Monoclinic Mg3TaNb2N6 from first principles

Mg3TaNb2N6 was derived from CaTaN2 (R-3m; itself a constructed crystal) by replacing Ca by Mg, then replacing 66.7% of the Ta by Nb in an ordered pattern.

How was it computed?
We optimised the atoms and lattice with plane-wave r2SCAN in our DFT code, keeping the symmetry. We then ran the hybrid HSE06 (our DFT code) on the result. For comparison we relaxed it with the machine-learned potential PET-OMat-S.

Computing times, on virtual CPUs of a shared AMD EPYC server
Method | k-points | One run
r2SCAN (our DFT code) | 8×8×7 | 1.8 min on 1 CPU
r2SCAN (VASP) | 8×8×7 | not given
TM (VASP) | 8×8×7 | not given
r2SCAN+SOC (our DFT code) | 8×8×7 | 70 s on 4 CPUs
HSE06 (our DFT code) | 8×8×7 | 2.6 min on 8 CPUs
PET-OMat-S | n/a | under 1 s on 1 CPU
PBEsol+DMFT (w2dynamics) | 8×8×6 | not given
One run is the wall time to compute the 12-atom cell from scratch, at fixed geometry with those k-points, plus any analysis of its bands, orbitals and charges, which differs between methods. DMFT's k-points and times are for primitive cells, which can have fewer atoms, and one run covers its bands and all the iterations of its loop.

HSE06 tends to make a metal's bands too wide and its moments too large, so a GGA is often nearer to measurement. The density of states is a broadened average over interpolated bands, and can be 20% or more from the value at the Fermi level itself.

Where are the atoms?
The crystal is monoclinic (C2/m). Its primitive cell in POSCAR format:
Mg3TaNb2N6
1.0
-0.0005 5.2861 0.0002
-4.5782 -2.6427 0.0002
-1.5266 0.8814 5.1651
N Mg Nb Ta
6 3 2 1
Direct
0.4231 0.0852 0.7442
0.7519 0.7564 0.7442
0.081 0.4143 0.7432
0.9148 0.5769 0.2558
0.2436 0.2481 0.2558
0.5857 0.919 0.2568
0.0007 0.9993 0
0.3333 0.6667 0
0.666 0.334 0
0.4997 0.5003 0.5
0.1669 0.8331 0.5
0.8333 0.1667 0.5

What does the calculation predict?
Property | r2SCAN | HSE06 | PET-OMat-S
Formation energy (eV/atom) | −1.243 | n/a | −1.081
Volume per atom (Å³) | 10.42 | n/a | 10.66
Bulk modulus (GPa) | n/a | n/a | 207
Density of states within 0.4 eV of E_F (states/eV per atom) | 0.32 | 0.26 | n/a

It has no band gap in r2SCAN, and the states at the Fermi level are mainly Nb d and N p. It has none in HSE06 either. Dynamical mean-field theory (PBEsol+DMFT in w2dynamics; U = 3.1 eV and J = 0.48 eV on Nb d; a static U of 6 eV on N p) describes the paramagnet at 600 K. Such results depend on U and J, and some true Mott insulators stay metals. The paramagnet is a Fermi liquid. It has a mass enhancement of 1.1 and no large unscreened d moment.

What is known of its stability?
At 0 K, PET-OMat-S finds no imaginary vibration at the zone centre. Its r2SCAN energy of mixing from MgTaN2 and MgNbN2 in the R-3m structure is −5 meV/atom.